Relaxed structures from a DFT study of the etch step *IrCl3 + *Cl → IrCl4(g) (the Ir is an adatom, and takes Cl from the terrace) on Ir(111) with 3.9 Cl per nm² on its terrace

They can include metastable forms and reference structures, such as a clean host or a free molecule. Learned potentials proposed many of the starting structures, and made any amorphous part.

A slab (Cl7Ir65), relaxed in r2SCAN+rVV10 with the first 32 atoms held:
72
Lattice="10.8437 0 0 -5.4218 9.3909 0 0 0 25" pbc="T T F"
Ir 0 1.565 6
Ir 2.711 1.565 6
Ir 5.422 1.565 6
Ir 8.133 1.565 6
Ir -1.355 3.913 6
Ir 1.355 3.913 6
Ir 4.066 3.913 6
Ir 6.777 3.913 6
Ir -2.711 6.261 6
Ir 0 6.261 6
Ir 2.711 6.261 6
Ir 5.422 6.261 6
Ir -4.066 8.608 6
Ir -1.355 8.608 6
Ir 1.355 8.608 6
Ir 4.066 8.608 6
Ir 1.355 0.783 8.213
Ir 4.066 0.783 8.213
Ir 6.777 0.783 8.213
Ir 9.488 0.783 8.213
Ir 0 3.13 8.213
Ir 2.711 3.13 8.213
Ir 5.422 3.13 8.213
Ir 8.133 3.13 8.213
Ir -1.356 5.478 8.213
Ir 1.355 5.478 8.213
Ir 4.066 5.478 8.213
Ir 6.777 5.478 8.213
Ir -2.711 7.826 8.213
Ir 0 7.826 8.213
Ir 2.711 7.826 8.213
Ir 5.422 7.826 8.213
Ir -0.001 0.001 10.389
Ir 2.689 0 10.401
Ir 5.417 0.002 10.364
Ir 8.132 0 10.359
Ir 6.762 2.335 10.445
Ir -1.354 2.359 10.383
Ir 4.057 2.365 10.404
Ir -2.712 4.698 10.371
Ir 2.71 4.693 10.413
Ir 1.357 7.021 10.405
Ir 6.77 7.041 10.365
Ir -1.352 7.063 10.409
Ir 4.059 7.051 10.419
Ir 1.354 2.337 10.453
Ir 0.001 4.685 10.451
Ir 5.421 4.706 10.452
Ir -2.711 6.278 12.51
Ir 1.353 8.608 12.532
Ir 4.019 8.583 12.548
Ir 8.107 1.542 12.552
Ir 0.02 1.597 12.586
Ir 2.677 1.575 12.58
Ir 5.445 1.555 12.577
Ir -1.374 3.927 12.588
Ir 4.093 3.909 12.603
Ir 6.797 3.919 12.598
Ir -0.026 6.287 12.596
Ir 5.432 6.277 12.588
Ir -4.069 8.595 12.584
Ir -1.361 8.597 12.56
Ir 1.34 3.916 12.689
Ir 2.692 6.288 12.672
Cl 4.077 0.711 14.502
Cl 9.463 0.789 14.498
Cl 8.108 4.067 14.643
Cl 6.216 7.376 14.634
Ir 2.015 5.156 14.833
Cl 4.032 4.03 14.956
Cl 0.019 6.334 14.96
Cl 2.045 5.214 17.092

A slab (Cl7Ir65), relaxed in r2SCAN+rVV10 with the first 32 atoms held:
72
Lattice="10.8437 0 0 -5.4218 9.3909 0 0 0 25" pbc="T T F"
Ir 0 1.565 6
Ir 2.711 1.565 6
Ir 5.422 1.565 6
Ir 8.133 1.565 6
Ir -1.355 3.913 6
Ir 1.355 3.913 6
Ir 4.066 3.913 6
Ir 6.777 3.913 6
Ir -2.711 6.261 6
Ir 0 6.261 6
Ir 2.711 6.261 6
Ir 5.422 6.261 6
Ir -4.066 8.608 6
Ir -1.355 8.608 6
Ir 1.355 8.608 6
Ir 4.066 8.608 6
Ir 1.355 0.783 8.213
Ir 4.066 0.783 8.213
Ir 6.777 0.783 8.213
Ir 9.488 0.783 8.213
Ir 0 3.13 8.213
Ir 2.711 3.13 8.213
Ir 5.422 3.13 8.213
Ir 8.133 3.13 8.213
Ir -1.356 5.478 8.213
Ir 1.355 5.478 8.213
Ir 4.066 5.478 8.213
Ir 6.777 5.478 8.213
Ir -2.711 7.826 8.213
Ir 0 7.826 8.213
Ir 2.711 7.826 8.213
Ir 5.422 7.826 8.213
Ir 2.701 0.007 10.381
Ir 8.131 0.003 10.361
Ir 6.772 2.329 10.44
Ir -1.351 2.358 10.384
Ir 4.06 2.363 10.399
Ir -2.71 4.718 10.407
Ir 2.705 4.692 10.408
Ir 5.425 4.682 10.424
Ir 1.355 7.021 10.404
Ir 6.766 7.042 10.363
Ir -1.355 7.058 10.422
Ir 4.055 7.054 10.404
Ir -5.413 9.385 10.408
Ir -0.006 9.386 10.365
Ir 1.353 2.335 10.453
Ir -0.004 4.684 10.461
Ir 8.11 1.527 12.543
Ir 5.387 6.26 12.529
Ir -1.334 8.617 12.537
Ir 1.364 8.604 12.534
Ir 0.025 1.587 12.589
Ir 2.682 1.582 12.579
Ir 5.449 1.561 12.578
Ir -1.379 3.924 12.598
Ir 4.092 3.908 12.596
Ir 6.787 3.926 12.608
Ir -2.755 6.296 12.558
Ir -0.026 6.282 12.602
Ir -4.084 8.594 12.577
Ir 4.049 8.557 12.577
Ir 1.339 3.913 12.684
Ir 2.701 6.287 12.673
Cl 4.107 0.738 14.496
Cl 9.542 0.704 14.507
Cl 8.106 3.855 14.65
Cl -3.587 7.387 14.636
Ir 1.979 5.168 14.83
Cl 4.013 4.066 14.948
Cl -0.026 6.325 14.964
Cl 2.002 5.178 17.089

A slab (Cl7Ir65), relaxed in r2SCAN+rVV10 with the first 32 atoms held:
72
Lattice="10.8437 0 0 -5.4218 9.3909 0 0 0 25" pbc="T T F"
Ir 0 1.565 6
Ir 2.711 1.565 6
Ir 5.422 1.565 6
Ir 8.133 1.565 6
Ir -1.355 3.913 6
Ir 1.355 3.913 6
Ir 4.066 3.913 6
Ir 6.777 3.913 6
Ir -2.711 6.261 6
Ir 0 6.261 6
Ir 2.711 6.261 6
Ir 5.422 6.261 6
Ir -4.066 8.608 6
Ir -1.355 8.608 6
Ir 1.355 8.608 6
Ir 4.066 8.608 6
Ir 1.355 0.783 8.213
Ir 4.066 0.783 8.213
Ir 6.777 0.783 8.213
Ir 9.488 0.783 8.213
Ir 0 3.13 8.213
Ir 2.711 3.13 8.213
Ir 5.422 3.13 8.213
Ir 8.133 3.13 8.213
Ir -1.356 5.478 8.213
Ir 1.355 5.478 8.213
Ir 4.066 5.478 8.213
Ir 6.777 5.478 8.213
Ir -2.711 7.826 8.213
Ir 0 7.826 8.213
Ir 2.711 7.826 8.213
Ir 5.422 7.826 8.213
Ir 2.713 0.004 10.379
Ir 1.348 2.334 10.446
Ir 9.488 2.346 10.376
Ir 4.064 2.352 10.369
Ir -2.716 4.71 10.409
Ir 0.009 4.699 10.403
Ir 2.7 4.708 10.41
Ir 5.413 4.695 10.369
Ir -1.35 7.044 10.377
Ir 1.355 7.044 10.401
Ir 6.765 7.035 10.387
Ir 4.068 7.063 10.443
Ir -5.404 9.376 10.412
Ir -0.009 9.383 10.428
Ir 2.702 9.384 10.402
Ir 6.781 2.346 10.467
Ir -1.367 3.917 12.543
Ir 4.052 3.926 12.513
Ir -1.339 8.582 12.535
Ir 0.012 1.562 12.576
Ir 2.728 1.569 12.584
Ir 5.409 1.586 12.599
Ir 8.12 1.6 12.583
Ir 1.342 3.877 12.598
Ir 6.776 3.923 12.612
Ir -2.669 6.23 12.551
Ir 0.008 6.228 12.649
Ir 5.385 6.234 12.595
Ir -4.077 8.603 12.573
Ir 1.353 8.636 12.597
Ir 4.075 8.575 12.579
Ir 2.704 6.252 12.676
Cl 9.543 0.823 14.509
Cl -2.703 7.816 14.487
Cl 4.077 1.675 14.637
Cl 5.952 4.991 14.646
Ir 1.314 6.201 14.832
Cl 1.263 8.51 14.944
Cl 1.324 3.892 14.964
Cl 1.287 6.221 17.09

A slab (Cl3Ir64), relaxed in r2SCAN+rVV10 with the first 32 atoms held:
67
Lattice="10.8437 0 0 -5.4218 9.3909 0 0 0 25" pbc="T T F"
Ir 0 1.565 6
Ir 2.711 1.565 6
Ir 5.422 1.565 6
Ir 8.133 1.565 6
Ir -1.355 3.913 6
Ir 1.355 3.913 6
Ir 4.066 3.913 6
Ir 6.777 3.913 6
Ir -2.711 6.261 6
Ir 0 6.261 6
Ir 2.711 6.261 6
Ir 5.422 6.261 6
Ir -4.066 8.608 6
Ir -1.355 8.608 6
Ir 1.355 8.608 6
Ir 4.066 8.608 6
Ir 1.355 0.783 8.213
Ir 4.066 0.783 8.213
Ir 6.777 0.783 8.213
Ir 9.488 0.783 8.213
Ir 0 3.13 8.213
Ir 2.711 3.13 8.213
Ir 5.422 3.13 8.213
Ir 8.133 3.13 8.213
Ir -1.356 5.478 8.213
Ir 1.355 5.478 8.213
Ir 4.066 5.478 8.213
Ir 6.777 5.478 8.213
Ir -2.711 7.826 8.213
Ir 0 7.826 8.213
Ir 2.711 7.826 8.213
Ir 5.422 7.826 8.213
Ir 2.711 0.005 10.395
Ir 8.13 0.002 10.383
Ir 9.487 2.343 10.384
Ir 4.064 2.35 10.381
Ir -2.712 4.718 10.413
Ir -0.001 4.691 10.375
Ir 2.708 4.695 10.378
Ir 5.419 4.697 10.377
Ir -4.066 7.044 10.382
Ir -1.356 7.048 10.38
Ir 1.354 7.045 10.377
Ir 4.062 7.073 10.416
Ir -5.403 9.38 10.425
Ir -0.021 9.387 10.428
Ir 1.348 2.326 10.451
Ir 6.777 2.324 10.45
Ir 4.065 3.958 12.54
Ir 0.024 1.597 12.596
Ir 2.719 1.612 12.606
Ir 5.422 1.589 12.622
Ir 8.102 1.584 12.585
Ir -1.345 3.937 12.556
Ir 1.353 3.933 12.564
Ir 6.775 3.924 12.565
Ir -2.715 6.206 12.592
Ir 0.033 6.236 12.558
Ir 5.401 6.238 12.557
Ir 2.701 6.256 12.566
Ir -4.079 8.604 12.578
Ir -1.314 8.575 12.562
Ir 1.351 8.579 12.559
Ir 4.056 8.559 12.595
Cl 9.488 0.787 14.502
Cl -2.734 7.788 14.496
Cl 4.072 1.651 14.654

A slab (Cl7Ir65), relaxed in r2SCAN+rVV10 with the first 32 atoms held:
72
Lattice="10.8437 0 0 -5.4218 9.3909 0 0 0 25" pbc="T T F"
Ir 0 1.565 6
Ir 2.711 1.565 6
Ir 5.422 1.565 6
Ir 8.133 1.565 6
Ir -1.355 3.913 6
Ir 1.355 3.913 6
Ir 4.066 3.913 6
Ir 6.777 3.913 6
Ir -2.711 6.261 6
Ir 0 6.261 6
Ir 2.711 6.261 6
Ir 5.422 6.261 6
Ir -4.066 8.608 6
Ir -1.355 8.608 6
Ir 1.355 8.608 6
Ir 4.066 8.608 6
Ir 1.355 0.783 8.213
Ir 4.066 0.783 8.213
Ir 6.777 0.783 8.213
Ir 9.488 0.783 8.213
Ir 0 3.13 8.213
Ir 2.711 3.13 8.213
Ir 5.422 3.13 8.213
Ir 8.133 3.13 8.213
Ir -1.356 5.478 8.213
Ir 1.355 5.478 8.213
Ir 4.066 5.478 8.213
Ir 6.777 5.478 8.213
Ir -2.711 7.826 8.213
Ir 0 7.826 8.213
Ir 2.711 7.826 8.213
Ir 5.422 7.826 8.213
Ir 2.713 0.009 10.405
Ir 8.127 0.001 10.368
Ir 1.355 2.348 10.388
Ir 6.767 2.349 10.37
Ir 9.481 2.349 10.373
Ir -0.014 4.698 10.402
Ir 2.704 4.698 10.379
Ir 5.423 4.684 10.401
Ir -4.059 7.036 10.369
Ir -1.345 7.037 10.419
Ir 4.066 7.042 10.369
Ir 1.347 7.05 10.399
Ir 5.428 9.371 10.437
Ir 4.057 2.354 10.456
Ir -2.714 4.707 10.47
Ir -0.017 9.389 10.475
Ir -0.017 1.542 12.532
Ir 8.145 1.57 12.503
Ir 1.348 3.908 12.532
Ir 2.73 6.257 12.509
Ir 5.424 6.268 12.535
Ir 2.692 1.574 12.627
Ir 5.433 1.571 12.614
Ir -1.364 3.884 12.615
Ir 6.773 3.911 12.612
Ir 4.043 3.957 12.603
Ir -2.718 6.23 12.595
Ir 0.026 6.266 12.619
Ir -4.106 8.607 12.577
Ir -1.335 8.62 12.598
Ir 1.371 8.629 12.595
Ir 4.072 8.615 12.606
Cl -2.714 7.801 14.512
Cl 6.349 2.59 14.642
Cl 2.748 8.602 14.64
Cl 2.226 1.763 15.018
Cl -0.88 3.21 14.974
Cl 3.539 4.623 14.961
Cl 0.427 6.063 15.007
Ir 1.326 3.916 15.061

A slab (Cl7Ir65), relaxed in r2SCAN+rVV10 with the first 32 atoms held:
72
Lattice="10.8437 0 0 -5.4218 9.3909 0 0 0 25" pbc="T T F"
Ir 0 1.565 6
Ir 2.711 1.565 6
Ir 5.422 1.565 6
Ir 8.133 1.565 6
Ir -1.355 3.913 6
Ir 1.355 3.913 6
Ir 4.066 3.913 6
Ir 6.777 3.913 6
Ir -2.711 6.261 6
Ir 0 6.261 6
Ir 2.711 6.261 6
Ir 5.422 6.261 6
Ir -4.066 8.608 6
Ir -1.355 8.608 6
Ir 1.355 8.608 6
Ir 4.066 8.608 6
Ir 1.355 0.783 8.213
Ir 4.066 0.783 8.213
Ir 6.777 0.783 8.213
Ir 9.488 0.783 8.213
Ir 0 3.13 8.213
Ir 2.711 3.13 8.213
Ir 5.422 3.13 8.213
Ir 8.133 3.13 8.213
Ir -1.356 5.478 8.213
Ir 1.355 5.478 8.213
Ir 4.066 5.478 8.213
Ir 6.777 5.478 8.213
Ir -2.711 7.826 8.213
Ir 0 7.826 8.213
Ir 2.711 7.826 8.213
Ir 5.422 7.826 8.213
Ir 5.42 0.008 10.388
Ir 1.327 2.343 10.42
Ir 4.065 2.359 10.384
Ir 9.479 2.358 10.38
Ir 0.015 4.713 10.444
Ir 2.705 4.698 10.406
Ir 5.413 4.694 10.386
Ir 8.122 4.709 10.432
Ir -1.351 7.031 10.377
Ir 1.374 7.029 10.41
Ir 6.775 7.035 10.369
Ir 4.062 7.073 10.407
Ir -5.409 9.387 10.4
Ir -2.693 9.384 10.395
Ir 2.681 9.389 10.407
Ir 6.781 2.351 10.474
Ir 2.695 1.547 12.525
Ir 4.064 3.905 12.54
Ir 5.419 6.271 12.51
Ir -1.354 8.63 12.524
Ir 0.014 1.572 12.569
Ir 5.4 1.572 12.621
Ir 8.112 1.588 12.592
Ir -1.358 3.931 12.564
Ir 1.339 3.886 12.635
Ir 6.779 3.926 12.642
Ir 0.008 6.223 12.595
Ir -2.725 6.259 12.593
Ir 2.742 6.266 12.615
Ir -4.06 8.598 12.585
Ir 1.371 8.612 12.575
Ir 4.072 8.598 12.561
Cl 9.506 0.773 14.516
Cl 0.121 7.78 14.512
Cl -3.387 7.526 14.641
Cl 4.674 1.662 14.997
Cl 1.758 3.474 15.018
Cl 6.343 4.286 15.024
Cl 3.405 6.139 14.992
Ir 4.045 3.9 15.07

A slab (Cl7Ir65), relaxed in r2SCAN+rVV10 with the first 32 atoms held:
72
Lattice="10.8437 0 0 -5.4218 9.3909 0 0 0 25" pbc="T T F"
Ir 0 1.565 6
Ir 2.711 1.565 6
Ir 5.422 1.565 6
Ir 8.133 1.565 6
Ir -1.355 3.913 6
Ir 1.355 3.913 6
Ir 4.066 3.913 6
Ir 6.777 3.913 6
Ir -2.711 6.261 6
Ir 0 6.261 6
Ir 2.711 6.261 6
Ir 5.422 6.261 6
Ir -4.066 8.608 6
Ir -1.355 8.608 6
Ir 1.355 8.608 6
Ir 4.066 8.608 6
Ir 1.355 0.783 8.213
Ir 4.066 0.783 8.213
Ir 6.777 0.783 8.213
Ir 9.488 0.783 8.213
Ir 0 3.13 8.213
Ir 2.711 3.13 8.213
Ir 5.422 3.13 8.213
Ir 8.133 3.13 8.213
Ir -1.356 5.478 8.213
Ir 1.355 5.478 8.213
Ir 4.066 5.478 8.213
Ir 6.777 5.478 8.213
Ir -2.711 7.826 8.213
Ir 0 7.826 8.213
Ir 2.711 7.826 8.213
Ir 5.422 7.826 8.213
Ir 5.422 0.01 10.392
Ir 8.126 0.008 10.376
Ir 1.331 2.334 10.416
Ir -1.369 2.377 10.411
Ir 4.061 2.353 10.386
Ir 0.019 4.687 10.411
Ir 2.706 4.697 10.407
Ir 5.414 4.695 10.388
Ir 8.122 4.69 10.394
Ir -4.047 7.036 10.415
Ir -1.346 7.041 10.365
Ir 1.352 7.02 10.442
Ir 4.061 7.072 10.417
Ir -5.415 9.387 10.397
Ir -2.713 9.39 10.386
Ir 6.774 2.344 10.475
Ir 2.707 1.538 12.523
Ir 4.069 3.912 12.537
Ir 5.43 6.28 12.528
Ir -1.339 8.61 12.535
Ir 5.404 1.544 12.637
Ir 0.014 1.568 12.563
Ir 8.101 1.569 12.597
Ir -1.354 3.902 12.576
Ir 1.365 3.881 12.617
Ir 6.758 3.926 12.626
Ir -2.717 6.278 12.551
Ir 0.035 6.283 12.593
Ir 2.726 6.286 12.63
Ir -4.043 8.6 12.618
Ir 1.336 8.605 12.557
Ir 4.062 8.594 12.561
Cl 9.463 0.787 14.498
Cl -1.314 5.468 14.499
Cl -3.811 8.535 14.928
Cl 4.74 1.675 15.004
Cl 1.77 3.432 14.992
Cl 6.33 4.377 15.006
Cl 3.378 6.127 15.001
Ir 4.051 3.902 15.065
